Relaxed point defects in Pt7Ag3 (Amm2)

Each is one defect in a periodic cell, named by the atoms that it adds and removes. Nearby atoms may have rearranged, and its site needn't be the most stable one. Unless it was free, the lattice is the bulk crystal's, which may come from another functional.

One interstitial H atom (Ag12HPt28, net moment 1.3 μB), relaxed in r2SCAN with the lattice free:
41
Lattice="-8.057 0.0015 0.0492 -20.141 -7.9305 0.1279 -0.0582 -9.924 9.9395" pbc="T T T"
Pt -12.093 -3.987 0.093
Pt -24.178 -7.927 0.173
Pt -4.033 -1.99 1.948
Pt -16.115 -5.953 2.032
Pt -12.092 -5.973 2.003
Pt -10.065 -3.982 2.047
Pt -6.049 -3.987 2.047
Pt -8.076 -1.996 1.976
Pt -22.164 -7.95 2.139
Pt -18.142 -7.925 2.117
Pt -6.054 -5.98 3.942
Pt -8.069 -3.979 3.942
Pt -4.003 -3.979 3.884
Pt -18.14 -9.909 4
Pt -12.095 -7.956 3.978
Pt -16.124 -7.944 3.995
Pt -10.08 -5.963 3.979
Pt -22.163 -9.931 4.051
Pt -18.035 -11.89 5.87
Pt -10.093 -7.959 5.921
Pt -6.048 -7.95 5.891
Ag -4.039 -5.982 5.944
Pt -22.189 -11.91 5.996
Ag -12.104 -9.959 6.011
Ag -16.119 -9.905 6.017
Ag -8.094 -5.98 5.972
H -19.149 -12.332 7.047
Ag -6.119 -9.906 7.942
Pt -4.082 -7.977 7.947
Ag -22.221 -13.92 8.042
Ag -18.156 -13.928 8.022
Pt -16.146 -11.92 8.019
Ag -10.119 -9.954 7.95
Pt -8.129 -7.952 7.981
Pt -12.265 -11.895 8.114
Ag -10.134 -11.921 9.948
Ag -22.221 -15.891 10.033
Ag -18.192 -15.881 10.01
Pt -16.171 -13.906 10.032
Ag -6.141 -11.914 9.975
Pt -8.128 -9.931 9.983

One interstitial B atom (Ag21BPt49), relaxed in r2SCAN with the lattice free:
71
Lattice="-8.0207 -3.9978 0 12.031 5.9966 9.8955 12.0281 19.9947 19.791" pbc="T T T"
Pt -4.004 -1.9 1.935
Pt -1.98 0.019 1.995
Pt -4.004 0.029 3.905
Pt -0.015 0.015 3.921
Pt 1.984 2.029 3.92
Pt 2.006 4.015 5.848
Ag -4.009 2.007 5.916
Ag -0.002 2.028 5.908
Ag 4.006 2.018 5.902
Pt 6.014 4.014 5.855
Ag 2.012 2.009 7.854
Pt 0.005 4.008 7.89
Pt 4.013 4.011 7.888
Pt 8.021 4.031 7.854
Ag 2.005 5.998 7.869
Ag 6.015 6.011 7.866
Ag 2.013 4.005 9.846
Ag 6.022 4.014 9.843
Pt 4.002 2.006 9.866
Pt -0.002 5.989 9.886
Pt 4.011 6.006 9.886
Pt 8.028 6.029 9.868
Ag 6.015 7.997 9.851
Pt 0.007 7.971 11.815
Pt 4.003 7.998 11.81
Pt 8.028 7.996 11.81
Pt 12.023 8.022 11.815
Pt 6.005 6.017 11.89
Pt 6.025 9.976 11.89
Pt 10.025 9.996 11.885
Pt 6.015 7.997 13.809
Pt 10.026 8.005 13.807
Pt 4.004 9.968 13.8
Pt 8.028 9.98 13.784
Pt 12.023 10.011 13.784
Pt 6.036 11.966 13.815
Pt 10.025 11.986 13.807
Pt 6.014 9.979 15.743
Pt 10.025 9.996 15.738
Pt 6.033 13.986 15.736
Ag 4.014 11.976 15.797
Ag 8.022 11.967 15.804
Ag 12.029 11.987 15.811
Pt 10.027 13.978 15.75
Ag 6.008 11.985 17.75
Pt 8.02 13.962 17.75
Ag 10.051 15.994 17.732
Ag 10.025 11.982 17.761
Pt 4.009 13.996 17.764
Pt 12.028 13.981 17.784
Pt 16.036 13.984 17.785
Pt 8.019 15.995 19.617
Ag 10.019 13.979 19.739
Ag 14.028 13.987 19.742
Ag 10.026 18.005 19.734
Ag 14.032 17.983 19.734
Pt 12.038 15.986 19.761
Pt 16.033 15.961 19.763
B 8.019 15.995 21.663
Pt 16.034 17.893 21.726
Pt 12.029 17.994 21.713
Pt 10.124 15.985 21.781
Pt 14.01 15.975 21.786
Pt 13.934 20.003 21.781
Pt 10.048 18.013 23.717
Pt 14.011 17.975 23.717
Pt 20.066 19.976 23.712
Pt 16.04 19.993 23.767
Pt 14.015 20.003 25.631
Ag 20.05 21.992 25.714
Ag 18.017 21.993 27.628

One interstitial N atom (Ag21NPt49), relaxed in r2SCAN with the lattice free:
71
Lattice="-8.028 -4.0129 0.0016 12.0391 6.0212 9.8776 12.0399 20.0607 19.7601" pbc="T T T"
Pt -2.031 0.048 1.968
Pt -4.01 0.027 3.88
Pt 0.01 0.056 3.89
Pt 2.029 2.014 3.903
Pt 2.013 4.02 5.823
Pt 6.038 4.027 5.825
Ag -4.006 2.011 5.887
Ag 0.011 2.027 5.891
Ag 4.026 2.04 5.908
Pt 8.026 4.023 7.845
Ag 2.003 6 7.831
Ag 6.036 6.019 7.837
Ag 2.009 2.046 7.858
Pt -0.001 4.015 7.864
Pt 4.029 4.042 7.86
Pt 4.008 2.066 9.837
Ag 2.003 4.041 9.828
Ag 6.048 4.02 9.822
Ag 2.007 7.958 9.794
Ag 6.034 8.007 9.813
Pt -0.016 6.008 9.865
Pt 4.032 5.998 9.858
Pt 8.034 6.034 9.861
Pt -0.021 8.004 11.794
Pt 4.059 7.966 11.773
Pt 8.017 8.043 11.785
Pt 12.054 8.034 11.784
Pt 6.05 5.999 11.857
Pt 6.002 10.014 11.855
Pt 10.033 10.037 11.86
Pt 12.052 10.025 13.745
Pt 6.024 8.015 13.772
Pt 10.036 8.043 13.768
Pt 4.021 9.993 13.77
Pt 8.013 10.026 13.754
Pt 5.966 11.989 13.799
Pt 10.02 12.016 13.774
Pt 6.007 10.011 15.73
Pt 10.035 10.026 15.704
Pt 10.02 14.032 15.699
Ag 4.035 12.029 15.832
Ag 8.004 11.983 15.817
Ag 12.032 12.026 15.762
Pt 5.978 14.034 15.777
Ag 10.044 12.032 17.71
Pt 8.024 14.036 17.746
Pt 16.061 14.017 17.747
Ag 10.026 16.04 17.725
Ag 6.013 12.027 17.774
Pt 12.037 14.027 17.752
Pt 4.004 14.059 17.783
Ag 10.034 14.041 19.701
Pt 8.025 16.038 19.743
Pt 16.098 16.019 19.694
Ag 9.993 18.065 19.673
Ag 14.042 18.064 19.729
Pt 12.025 16.055 19.766
Pt 14.203 15.918 21.611
Pt 11.92 18.186 21.615
Pt 10.001 16.044 21.738
Pt 16.072 18.048 21.67
Pt 8.05 18.062 21.683
Pt 14.073 20.093 21.735
N 13.047 17.022 22.678
Pt 10.027 18.093 23.667
Pt 19.912 19.916 23.736
Pt 16.089 20.102 23.67
Pt 14.151 18.182 23.752
Pt 14.072 20.112 25.647
Ag 20.069 22.07 25.635
Ag 18.07 22.078 27.613

One interstitial F atom (Ag21FPt49), relaxed in r2SCAN with the lattice free:
71
Lattice="-8.0515 -3.9988 0.0421 12.0319 5.9872 9.8797 11.993 19.9589 19.8069" pbc="T T T"
Pt -4.032 -1.973 1.913
Pt -2.04 0.062 1.993
Pt -0.019 0.126 3.835
Pt -4.037 0.027 3.902
Pt 2.024 2.022 3.897
Pt 2.039 3.977 5.84
Pt 5.959 4.082 5.809
Ag -4.059 2.038 5.949
Ag -0.01 2.009 5.93
Ag 4.039 2.013 5.896
Ag 6.006 6.018 7.844
Ag 2.006 1.999 7.868
Pt -0.03 3.993 7.908
Pt 4.009 4.003 7.877
Pt 8.046 4.023 7.869
Ag 2.001 5.994 7.859
Ag 1.98 4.002 9.838
Ag 6.025 4.007 9.821
Ag 5.998 7.996 9.822
Pt 4.005 2.048 9.907
Pt -0.039 5.987 9.869
Pt 4.002 5.988 9.865
Pt 8.015 6.013 9.859
Pt 4.012 7.899 11.827
Pt 8.011 8.001 11.776
Pt 12.043 8.02 11.756
Pt 10.019 9.949 11.845
Pt 6.037 9.982 11.839
Pt 6.021 5.982 11.865
Pt -0.044 7.952 11.855
Pt 4.121 9.926 13.691
Pt 10.037 11.865 13.74
Pt 6.03 7.957 13.794
Pt 9.997 8.029 13.801
Pt 12.061 9.94 13.757
Pt 7.987 9.975 13.775
Pt 6.026 11.997 13.81
Pt 10.306 13.901 15.389
Pt 5.985 9.992 15.731
Pt 9.998 9.993 15.743
Ag 12.088 11.896 15.771
Ag 3.982 12.017 15.801
Ag 7.998 12.015 15.821
Pt 5.995 13.991 15.77
F 8.997 14.691 16.797
Ag 9.971 11.989 17.744
Pt 11.984 13.932 17.719
Ag 5.843 11.891 17.822
Pt 16.006 14.015 17.776
Pt 4.054 14.067 17.836
Ag 10.184 16.196 17.908
Pt 7.703 13.76 18.126
Ag 9.986 13.974 19.737
Ag 13.983 13.936 19.758
Pt 7.997 15.964 19.827
Ag 10.008 18.048 19.814
Pt 15.963 15.904 19.897
Pt 12.004 15.953 19.905
Ag 13.9 17.961 19.906
Pt 16.043 17.979 21.719
Pt 9.975 15.977 21.814
Pt 11.947 18.019 21.793
Pt 14.022 20.013 21.788
Pt 14.014 15.926 21.85
Pt 9.906 17.995 23.692
Pt 13.999 18.017 23.672
Pt 16.027 19.979 23.664
Pt 20.05 19.977 23.652
Ag 19.91 22.185 25.51
Pt 14.019 19.989 25.637
Ag 18.064 21.993 27.659

One interstitial C atom (Ag21CPt49), relaxed in r2SCAN with the lattice free:
71
Lattice="-8.0077 -4.0069 0 12.0115 6.0103 9.8937 12.0129 20.0315 19.7874" pbc="T T T"
Pt -3.973 -1.979 1.896
Pt -2.016 0.01 1.97
Pt -3.998 0.016 3.881
Pt -0.073 0.005 3.883
Pt 2.005 2.063 3.895
Ag -4.002 2.007 5.906
Ag -0.006 2.016 5.911
Ag 4.016 2.009 5.914
Pt 2.01 4.024 5.854
Pt 5.988 4.01 5.859
Ag 2.005 2.03 7.883
Pt -0.001 4.014 7.88
Pt 4.011 4.014 7.89
Pt 7.989 4.008 7.906
Ag 2.005 6.011 7.86
Ag 6.005 6.019 7.862
Ag 2 4.021 9.838
Ag 6.002 4.024 9.847
Ag 6.009 8.018 9.837
Pt 3.997 2.007 9.89
Pt 0.001 6.006 9.88
Pt 4.003 6.024 9.877
Pt 8.006 6.025 9.876
Pt 0.001 7.999 11.808
Pt 4.005 8.009 11.807
Pt 8.009 8.02 11.808
Pt 11.984 8.049 11.794
Pt 6.008 6.035 11.86
Pt 6.016 10.002 11.878
Pt 10.002 10.023 11.878
Pt 6.009 8.012 13.8
Pt 10 8.029 13.8
Pt 4.008 9.994 13.775
Pt 8.009 10.013 13.781
Pt 12.01 10.032 13.775
Pt 6.018 11.997 13.8
Pt 10.009 12.014 13.8
Pt 6.006 10.007 15.735
Pt 10.012 10.018 15.735
Pt 10.004 13.998 15.748
Ag 4.013 11.999 15.804
Ag 8.008 12.008 15.799
Ag 12.013 12.016 15.796
Pt 6.026 14.013 15.753
Ag 6.009 12.003 17.755
Ag 10.009 12.011 17.753
Pt 4.025 14.015 17.8
Pt 8.003 14.009 17.783
Pt 12.015 14.008 17.774
Pt 16.017 14.02 17.772
Ag 10.01 15.992 17.777
Ag 10.015 14.001 19.732
Ag 14.013 14.011 19.73
Ag 10.012 18.025 19.718
Ag 14.019 18.005 19.741
Pt 8.018 16.016 19.784
Pt 12.015 16.004 19.77
Pt 16.018 16.006 19.771
Pt 11.983 17.998 21.684
Pt 16.046 17.987 21.688
Pt 14.015 20.029 21.689
Pt 10.027 16.009 21.758
Pt 14.014 15.994 21.753
Pt 10.012 18.025 23.693
Pt 14.013 17.963 23.682
Pt 16.091 20.02 23.67
Pt 20.016 20.009 23.669
C 14.015 20.029 23.76
Ag 20.009 22.023 25.702
Pt 14.015 20.029 25.769
Ag 18.019 22.032 27.669
